Relaxed structures: R-3c Ga2O3(01-12) on P-3m1 Rb2PtC2(10-10)

1 cell of Ga2O3(01-12) on 1 of Rb2PtC2(10-10), with [2-1-10] along [0001]; the film is strained by +4.1% and +0.6% in the plane and −2.1% along its normal. The learned potential PET-MAD placed the film on the substrate, for up to three pairs of terminations. DFT then relaxed up to 6 Å on each side of the interface, with the rest of the substrate held and the rest of the film rigid, and the same atoms of each slab alone.

The interface (10 C, 20 Ga, 30 O, 5 Pt and 10 Rb atoms), relaxed in r2SCAN+rVV10:
75
Lattice="5.1905 0 0 0 5.3518 0 0 0 53.76" pbc="T T F"
Rb 1.634 2.676 6.727
C 3.013 5.347 8.148
Pt 4.974 5.344 8.129
C 1.748 5.347 8.166
Rb 3.738 2.674 9.728
Rb 1.412 0.001 11.206
Pt 0 2.676 12.748
C 1.96 2.676 12.748
C 3.23 2.676 12.748
Rb 3.723 0 14.293
Rb 1.467 2.676 15.838
Pt 0 0 17.383
C 1.96 0 17.383
C 3.23 0 17.383
Rb 3.723 2.676 18.927
Rb 1.467 0 20.472
Pt 0 2.676 22.017
C 1.96 2.676 22.017
C 3.23 2.676 22.017
Rb 3.715 5.348 23.575
Rb 1.439 2.661 25.119
Pt 0.035 5.335 26.684
C 1.993 5.334 26.685
C 3.264 5.337 26.661
Rb 3.61 2.679 28.195
O 2.198 1.375 30.682
O 3.222 4.02 30.694
Ga 3.81 0.463 31.098
Ga 1.586 3.163 31.129
O 4.996 1.912 31.605
O 0.406 4.588 31.63
Ga 1.363 0.735 32.412
Ga 4.042 3.398 32.426
O 3.181 0.027 32.87
O 2.221 2.701 32.883
O 0.605 0.898 34.176
O 4.795 3.57 34.182
Ga 4 0.177 34.571
Ga 1.4 2.852 34.579
O 2.978 1.626 35.308
O 2.423 4.304 35.307
Ga 1.391 0.403 36.009
Ga 4.009 3.077 36.008
O 0.622 2.346 36.35
O 4.778 5.021 36.351
O 2.184 0.576 37.755
O 3.217 3.253 37.754
Ga 1.414 2.521 38.096
Ga 3.986 5.196 38.097
O 5.013 1.298 38.828
O 0.389 3.973 38.829
Ga 1.413 0.076 39.561
Ga 3.987 2.753 39.562
O 2.183 2.02 39.904
O 3.218 4.696 39.904
O 0.622 0.251 41.307
O 4.779 2.926 41.308
Ga 1.391 2.194 41.65
Ga 4.01 4.871 41.649
O 2.984 0.972 42.382
O 2.418 3.648 42.381
Ga 3.992 2.43 43.106
Ga 1.408 5.105 43.107
O 0.599 1.698 43.483
O 4.804 4.376 43.484
O 3.162 2.599 44.802
O 2.24 5.275 44.801
Ga 1.318 1.858 45.258
Ga 4.083 4.534 45.259
O 4.95 0.737 46.035
O 0.455 3.412 46.036
Ga 3.735 2.088 46.565
Ga 1.667 4.766 46.564
O 2.128 1.215 47.006
O 3.274 3.892 47.003

The strained slab of R-3c Ga2O3(01-12) alone (20 Ga and 30 O atoms), relaxed in r2SCAN+rVV10:
50
Lattice="5.1905 0 0 0 5.3518 0 0 0 30.24" pbc="T T F"
O 2.138 1.358 6.967
O 3.272 4.034 6.968
Ga 3.743 0.483 7.398
Ga 1.667 3.159 7.398
O 4.957 1.839 7.924
O 0.454 4.515 7.925
Ga 1.323 0.715 8.697
Ga 4.087 3.39 8.697
O 2.246 2.673 9.164
O 3.163 5.347 9.163
O 0.601 0.878 10.466
O 4.806 3.553 10.466
Ga 3.994 0.16 10.853
Ga 1.413 2.837 10.853
O 2.978 1.609 11.594
O 2.429 4.286 11.594
Ga 1.395 0.385 12.29
Ga 4.012 3.06 12.29
O 0.626 2.329 12.632
O 4.781 5.004 12.633
O 2.187 0.559 14.037
O 3.221 3.235 14.036
Ga 1.418 2.503 14.378
Ga 3.99 5.179 14.379
O 5.017 1.28 15.11
O 0.392 3.956 15.111
Ga 1.417 0.058 15.843
Ga 3.99 2.735 15.844
O 2.186 2.002 16.186
O 3.221 4.679 16.185
O 0.625 0.234 17.589
O 4.783 2.909 17.59
Ga 1.395 2.177 17.932
Ga 4.013 4.853 17.931
O 2.987 0.954 18.664
O 2.421 3.63 18.663
Ga 3.995 2.412 19.388
Ga 1.412 5.088 19.389
O 0.602 1.681 19.765
O 4.807 4.358 19.766
O 3.166 2.581 21.084
O 2.244 5.257 21.083
Ga 1.322 1.84 21.54
Ga 4.087 4.517 21.541
O 4.953 0.719 22.317
O 0.458 3.395 22.317
Ga 3.739 2.071 22.846
Ga 1.67 4.748 22.846
O 2.131 1.198 23.288
O 3.278 3.875 23.285
